Relaxed structures from a DFT study of Al(CH3)2ClF adsorbed on Al-terminated Al3Ta(110)

They can include metastable forms and reference structures, such as a clean host or a free molecule. Learned potentials proposed many of the starting structures, and made any amorphous part.

A slab (Al67C2ClFH6Ta18), relaxed in rev-vdW-DF2 with the first 48 atoms held:
95
Lattice="10.8783 0 0 -2.7196 12.8247 0 0 0 27.5" pbc="T T F"
Al 1.36 2.138 6
Al 4.079 2.138 6
Al 6.799 2.138 6
Al 9.518 2.138 6
Al -1.36 6.412 6
Al 1.36 6.412 6
Al 4.079 6.412 6
Al 6.799 6.412 6
Al -1.36 10.687 6
Al 1.36 10.687 6
Al 4.079 10.687 6
Al 6.799 10.687 6
Al 0 0 7.36
Ta 2.72 0 7.36
Al 5.439 0 7.36
Ta 8.159 0 7.36
Ta 0 4.275 7.36
Al 2.72 4.275 7.36
Ta 5.439 4.275 7.36
Al 8.159 4.275 7.36
Al 0 8.55 7.36
Ta 2.72 8.55 7.36
Al 5.439 8.55 7.36
Ta 8.159 8.55 7.36
Al 1.36 2.138 8.72
Al 4.079 2.138 8.72
Al 6.799 2.138 8.72
Al 9.518 2.138 8.72
Al -1.36 6.412 8.72
Al 1.36 6.412 8.72
Al 4.079 6.412 8.72
Al 6.799 6.412 8.72
Al -1.36 10.687 8.72
Al 1.36 10.687 8.72
Al 4.079 10.687 8.72
Al 6.799 10.687 8.72
Ta 0 0 10.079
Al 2.72 0 10.079
Ta 5.439 0 10.079
Al 8.159 0 10.079
Al 0 4.275 10.079
Ta 2.72 4.275 10.079
Al 5.439 4.275 10.079
Ta 8.159 4.275 10.079
Ta 0 8.55 10.079
Al 2.72 8.55 10.079
Ta 5.439 8.55 10.079
Al 8.159 8.55 10.079
Al 1.357 2.132 11.413
Al 4.08 2.141 11.414
Al 6.799 2.141 11.412
Al 9.521 2.132 11.414
Al -1.359 6.415 11.415
Al 1.358 6.409 11.413
Al 4.08 6.41 11.412
Al 6.797 6.416 11.416
Al -1.361 10.684 11.429
Al 1.359 10.69 11.393
Al 4.08 10.69 11.395
Al 6.801 10.685 11.432
Ta 0 4.269 12.794
Ta 5.438 4.277 12.79
Ta 2.719 8.549 12.781
Ta 8.159 8.567 12.777
Ta 0.004 12.813 12.781
Ta 5.434 12.813 12.783
Al 5.438 0.017 12.98
Al 2.719 4.272 13.003
Al 8.158 4.278 13.01
Al -0.004 8.565 13.004
Al 5.443 8.57 13.005
Al 8.158 12.763 13.044
Al 1.36 2.123 14.047
Al 9.516 2.122 14.049
Al 4.083 6.416 14.05
Al 1.376 10.703 14.011
Al 4.057 10.704 14.011
Al 4.077 2.129 14.052
Al 6.803 2.128 14.052
Al 1.356 6.414 14.051
Al 6.807 6.431 14.053
Al 9.511 6.428 14.054
Al -1.335 10.658 14.168
Al 6.779 10.661 14.177
F 6.719 10.644 16.038
H -0.117 0.696 16.524
Cl -1.138 10.519 16.584
C 10.399 0.295 17.488
Al 7.703 11.163 17.472
H 9.383 0.692 17.648
H 0.165 0.715 18.276
H 7.347 8.901 18.629
C 7.286 9.955 18.944
H 6.269 10.124 19.332
H 7.979 10.084 19.79

A slab (Al67C2ClFH6Ta18), relaxed in rev-vdW-DF2 with the first 48 atoms held:
95
Lattice="10.8783 0 0 -2.7196 12.8247 0 0 0 27.5" pbc="T T F"
Al 1.36 2.138 6
Al 4.079 2.138 6
Al 6.799 2.138 6
Al 9.518 2.138 6
Al -1.36 6.412 6
Al 1.36 6.412 6
Al 4.079 6.412 6
Al 6.799 6.412 6
Al -1.36 10.687 6
Al 1.36 10.687 6
Al 4.079 10.687 6
Al 6.799 10.687 6
Al 0 0 7.36
Ta 2.72 0 7.36
Al 5.439 0 7.36
Ta 8.159 0 7.36
Ta 0 4.275 7.36
Al 2.72 4.275 7.36
Ta 5.439 4.275 7.36
Al 8.159 4.275 7.36
Al 0 8.55 7.36
Ta 2.72 8.55 7.36
Al 5.439 8.55 7.36
Ta 8.159 8.55 7.36
Al 1.36 2.138 8.72
Al 4.079 2.138 8.72
Al 6.799 2.138 8.72
Al 9.518 2.138 8.72
Al -1.36 6.412 8.72
Al 1.36 6.412 8.72
Al 4.079 6.412 8.72
Al 6.799 6.412 8.72
Al -1.36 10.687 8.72
Al 1.36 10.687 8.72
Al 4.079 10.687 8.72
Al 6.799 10.687 8.72
Ta 0 0 10.079
Al 2.72 0 10.079
Ta 5.439 0 10.079
Al 8.159 0 10.079
Al 0 4.275 10.079
Ta 2.72 4.275 10.079
Al 5.439 4.275 10.079
Ta 8.159 4.275 10.079
Ta 0 8.55 10.079
Al 2.72 8.55 10.079
Ta 5.439 8.55 10.079
Al 8.159 8.55 10.079
Al 1.36 2.134 11.412
Al 4.079 2.134 11.414
Al 6.802 2.143 11.414
Al 9.516 2.142 11.414
Al -1.361 6.415 11.427
Al 1.359 6.41 11.394
Al 4.081 6.41 11.394
Al 6.801 6.415 11.433
Al -1.359 10.684 11.416
Al 1.359 10.69 11.412
Al 4.081 10.691 11.413
Al 6.798 10.684 11.415
Ta 8.158 0.005 12.794
Ta 0.004 4.285 12.78
Ta 5.435 4.288 12.783
Ta 8.158 8.532 12.777
Ta 2.72 8.551 12.781
Ta 0.001 12.822 12.79
Al 5.439 0.003 13.004
Al 2.718 4.258 12.98
Al 8.159 4.336 13.044
Al -0.004 8.532 13.004
Al 5.443 8.532 13.005
Al -2.719 12.822 13.009
Al 6.799 2.153 14.049
Al 9.521 2.152 14.047
Al 1.376 6.397 14.011
Al 4.057 6.395 14.011
Al 4.083 10.686 14.05
Al 1.355 2.146 14.052
Al 4.081 2.147 14.052
Al -1.367 10.669 14.054
Al 1.355 10.684 14.051
Al 6.808 10.671 14.054
Al -1.335 6.441 14.169
Al 6.779 6.439 14.176
F 6.718 6.457 16.037
H 8.013 3.572 16.556
Cl -1.137 6.564 16.584
C 7.656 3.989 17.515
Al 7.698 5.944 17.477
H 6.636 3.604 17.681
H 8.297 3.571 18.308
H 7.35 8.223 18.603
C 7.292 7.175 18.934
H 6.279 7.01 19.334
H 7.993 7.059 19.776

A slab (Al67C2ClFH6Ta18), relaxed in rev-vdW-DF2 with the first 48 atoms held:
95
Lattice="10.8783 0 0 -2.7196 12.8247 0 0 0 27.5" pbc="T T F"
Al 1.36 2.138 6
Al 4.079 2.138 6
Al 6.799 2.138 6
Al 9.518 2.138 6
Al -1.36 6.412 6
Al 1.36 6.412 6
Al 4.079 6.412 6
Al 6.799 6.412 6
Al -1.36 10.687 6
Al 1.36 10.687 6
Al 4.079 10.687 6
Al 6.799 10.687 6
Al 0 0 7.36
Ta 2.72 0 7.36
Al 5.439 0 7.36
Ta 8.159 0 7.36
Ta 0 4.275 7.36
Al 2.72 4.275 7.36
Ta 5.439 4.275 7.36
Al 8.159 4.275 7.36
Al 0 8.55 7.36
Ta 2.72 8.55 7.36
Al 5.439 8.55 7.36
Ta 8.159 8.55 7.36
Al 1.36 2.138 8.72
Al 4.079 2.138 8.72
Al 6.799 2.138 8.72
Al 9.518 2.138 8.72
Al -1.36 6.412 8.72
Al 1.36 6.412 8.72
Al 4.079 6.412 8.72
Al 6.799 6.412 8.72
Al -1.36 10.687 8.72
Al 1.36 10.687 8.72
Al 4.079 10.687 8.72
Al 6.799 10.687 8.72
Ta 0 0 10.079
Al 2.72 0 10.079
Ta 5.439 0 10.079
Al 8.159 0 10.079
Al 0 4.275 10.079
Ta 2.72 4.275 10.079
Al 5.439 4.275 10.079
Ta 8.159 4.275 10.079
Ta 0 8.55 10.079
Al 2.72 8.55 10.079
Ta 5.439 8.55 10.079
Al 8.159 8.55 10.079
Al 1.363 2.143 11.415
Al 4.077 2.142 11.415
Al 6.799 2.133 11.411
Al 9.518 2.134 11.413
Al -1.359 6.41 11.393
Al 1.361 6.415 11.432
Al 4.078 6.415 11.427
Al 6.798 6.41 11.394
Al -1.358 10.69 11.414
Al 1.358 10.684 11.414
Al 4.08 10.683 11.416
Al 6.798 10.69 11.412
Ta 2.719 0.004 12.795
Ta -0.006 4.288 12.783
Ta 5.443 4.285 12.778
Ta 2.719 8.53 12.779
Ta 8.159 8.551 12.782
Ta 5.44 12.822 12.79
Al 0 0.003 13.004
Al 2.72 4.334 13.036
Al 8.157 4.258 12.98
Al 0.004 8.53 13.007
Al 5.435 8.53 13.007
Al 2.719 12.823 13.011
Al 6.813 6.397 14.013
Al 9.493 6.394 14.01
Al 6.794 2.146 14.051
Al 9.52 2.146 14.051
Al 1.36 2.154 14.052
Al 4.081 2.154 14.051
Al -1.356 10.685 14.051
Al 1.368 10.671 14.052
Al 4.072 10.67 14.052
Al 6.794 10.684 14.051
Al 1.336 6.43 14.174
Al 4.101 6.434 14.169
F 1.26 6.445 16.032
Cl 4.279 6.374 16.58
H 2.477 9.349 16.812
Al 2.22 6.894 17.509
C 2.102 8.835 17.712
H 1.061 9.163 17.872
H 1.944 4.522 18.452
H 2.691 9.198 18.57
C 1.856 5.54 18.864
H 0.84 5.641 19.277
H 2.556 5.609 19.712

A slab (Al67C2ClFH6Ta18), relaxed in rev-vdW-DF2 with the first 48 atoms held:
95
Lattice="10.8783 0 0 -2.7196 12.8247 0 0 0 27.5" pbc="T T F"
Al 1.36 2.138 6
Al 4.079 2.138 6
Al 6.799 2.138 6
Al 9.518 2.138 6
Al -1.36 6.412 6
Al 1.36 6.412 6
Al 4.079 6.412 6
Al 6.799 6.412 6
Al -1.36 10.687 6
Al 1.36 10.687 6
Al 4.079 10.687 6
Al 6.799 10.687 6
Al 0 0 7.36
Ta 2.72 0 7.36
Al 5.439 0 7.36
Ta 8.159 0 7.36
Ta 0 4.275 7.36
Al 2.72 4.275 7.36
Ta 5.439 4.275 7.36
Al 8.159 4.275 7.36
Al 0 8.55 7.36
Ta 2.72 8.55 7.36
Al 5.439 8.55 7.36
Ta 8.159 8.55 7.36
Al 1.36 2.138 8.72
Al 4.079 2.138 8.72
Al 6.799 2.138 8.72
Al 9.518 2.138 8.72
Al -1.36 6.412 8.72
Al 1.36 6.412 8.72
Al 4.079 6.412 8.72
Al 6.799 6.412 8.72
Al -1.36 10.687 8.72
Al 1.36 10.687 8.72
Al 4.079 10.687 8.72
Al 6.799 10.687 8.72
Ta 0 0 10.079
Al 2.72 0 10.079
Ta 5.439 0 10.079
Al 8.159 0 10.079
Al 0 4.275 10.079
Ta 2.72 4.275 10.079
Al 5.439 4.275 10.079
Ta 8.159 4.275 10.079
Ta 0 8.55 10.079
Al 2.72 8.55 10.079
Ta 5.439 8.55 10.079
Al 8.159 8.55 10.079
Al 1.361 2.135 11.428
Al 4.078 2.135 11.432
Al 6.798 2.139 11.393
Al 9.52 2.14 11.394
Al -1.359 6.416 11.411
Al 1.362 6.408 11.415
Al 4.077 6.407 11.415
Al 6.8 6.416 11.413
Al -1.361 10.691 11.415
Al 1.361 10.69 11.414
Al 4.078 10.684 11.414
Al 6.8 10.685 11.412
Ta 2.721 0.02 12.778
Ta 8.158 -0.001 12.782
Ta -0.004 4.264 12.779
Ta 5.445 4.262 12.783
Ta 2.72 8.545 12.795
Ta 8.158 8.552 12.79
Al 0.004 0.019 13.007
Al 5.435 0.02 13.007
Al 2.719 4.215 13.036
Al 8.161 4.292 12.98
Al 5.439 8.546 13.004
Al 0 8.551 13.01
Al 6.824 2.155 14.01
Al 9.504 2.153 14.013
Al -1.355 6.404 14.051
Al 1.358 6.396 14.051
Al 4.08 6.396 14.052
Al 6.798 6.404 14.051
Al -1.353 10.704 14.05
Al 1.351 10.703 14.051
Al 4.076 10.689 14.051
Al 6.804 10.691 14.051
Al 1.338 2.116 14.17
Al 4.103 2.12 14.175
F 4.181 2.106 16.034
Cl 1.164 2.167 16.583
H 0.212 12.008 16.771
Al 3.222 1.624 17.501
C 0.621 12.505 17.666
H 1.665 12.169 17.782
H 3.501 3.973 18.506
H 0.061 12.13 18.537
C 3.584 2.944 18.891
H 4.599 2.829 19.305
H 2.88 2.853 19.733

A slab (Al67C2ClFH6Ta18), relaxed in rev-vdW-DF2 with the first 48 atoms held:
95
Lattice="10.8783 0 0 -2.7196 12.8247 0 0 0 27.5" pbc="T T F"
Al 1.36 2.138 6
Al 4.079 2.138 6
Al 6.799 2.138 6
Al 9.518 2.138 6
Al -1.36 6.412 6
Al 1.36 6.412 6
Al 4.079 6.412 6
Al 6.799 6.412 6
Al -1.36 10.687 6
Al 1.36 10.687 6
Al 4.079 10.687 6
Al 6.799 10.687 6
Al 0 0 7.36
Ta 2.72 0 7.36
Al 5.439 0 7.36
Ta 8.159 0 7.36
Ta 0 4.275 7.36
Al 2.72 4.275 7.36
Ta 5.439 4.275 7.36
Al 8.159 4.275 7.36
Al 0 8.55 7.36
Ta 2.72 8.55 7.36
Al 5.439 8.55 7.36
Ta 8.159 8.55 7.36
Al 1.36 2.138 8.72
Al 4.079 2.138 8.72
Al 6.799 2.138 8.72
Al 9.518 2.138 8.72
Al -1.36 6.412 8.72
Al 1.36 6.412 8.72
Al 4.079 6.412 8.72
Al 6.799 6.412 8.72
Al -1.36 10.687 8.72
Al 1.36 10.687 8.72
Al 4.079 10.687 8.72
Al 6.799 10.687 8.72
Ta 0 0 10.079
Al 2.72 0 10.079
Ta 5.439 0 10.079
Al 8.159 0 10.079
Al 0 4.275 10.079
Ta 2.72 4.275 10.079
Al 5.439 4.275 10.079
Ta 8.159 4.275 10.079
Ta 0 8.55 10.079
Al 2.72 8.55 10.079
Ta 5.439 8.55 10.079
Al 8.159 8.55 10.079
Al 1.361 2.135 11.412
Al 4.078 2.142 11.415
Al 6.8 2.14 11.414
Al 9.517 2.134 11.414
Al -1.361 6.414 11.393
Al 1.361 6.415 11.394
Al 4.081 6.41 11.427
Al 6.797 6.41 11.433
Al -1.359 10.691 11.413
Al 1.36 10.691 11.411
Al 4.082 10.683 11.415
Al 6.796 10.682 11.415
Ta 2.719 0.002 12.79
Ta -0.001 4.274 12.782
Ta 5.44 4.295 12.778
Ta 2.715 8.54 12.778
Ta 8.164 8.537 12.783
Ta 5.44 12.82 12.795
Al 5.439 0.002 13.011
Al 2.723 4.295 13.007
Al 8.155 4.295 13.007
Al 5.439 8.49 13.037
Al 0.002 8.567 12.98
Al -2.72 12.821 13.004
Al -1.335 6.43 14.011
Al 1.346 6.428 14.013
Al 1.364 2.141 14.051
Al 9.515 2.14 14.051
Al 4.086 2.154 14.05
Al 6.79 2.154 14.051
Al -1.361 10.679 14.051
Al 1.365 10.679 14.051
Al 4.078 10.671 14.051
Al 6.799 10.671 14.052
Al 4.058 6.391 14.169
Al 6.822 6.393 14.175
F 6.9 6.369 16.034
Cl 3.884 6.458 16.582
H 5.617 3.456 16.773
Al 5.936 5.895 17.5
C 6.034 3.95 17.665
H 7.076 3.605 17.777
H 5.475 3.58 18.54
H 6.238 8.24 18.507
C 6.316 7.211 18.89
H 7.332 7.086 19.297
H 5.617 7.123 19.737
